Relaxed structures from a DFT study of the gas-phase reaction HfCpCl3 + SiF(OH)(OSiH3)2 → Hf(OSiF(OSiH3)2)CpCl2 + HCl; second reactant: a molecular model of a silanol beside a fluoride, surface modeled: silica

They can include metastable forms and fragments. Learned potentials proposed many of the starting structures.

The reactants' complex (5 C, 3 Cl, 1 F, 12 H, 1 Hf, 3 O and 3 Si atoms, singlet), relaxed in ωB97X-D3(BJ):
28
pbc="F F F"
Hf -1.653 0.047 0.138
C -2.624 1.489 -1.62
H -3.437 1.075 -2.214
C -2.762 2.181 -0.389
H -3.698 2.384 0.131
C -1.462 2.514 0.073
H -1.231 3.023 1.008
C -0.523 2.02 -0.866
H 0.561 2.08 -0.782
C -1.241 1.387 -1.913
H -0.803 0.881 -2.772
Cl -3.524 -1.312 -0.365
Cl -0.151 -1.525 -0.94
Cl -2.413 0.32 2.433
O 0.248 0.176 1.449
H -0.09 0.376 2.338
Si 1.843 -0.303 1.309
F 2.546 0.438 2.523
O 2.012 -1.875 1.51
Si 1.164 -3.295 1.609
H 1.295 -4.044 0.343
H -0.255 -2.999 1.921
H 1.768 -4.069 2.721
O 2.439 0.272 -0.055
Si 2.888 -0.222 -1.571
H 4.236 0.343 -1.819
H 2.935 -1.699 -1.644
H 1.932 0.336 -2.555
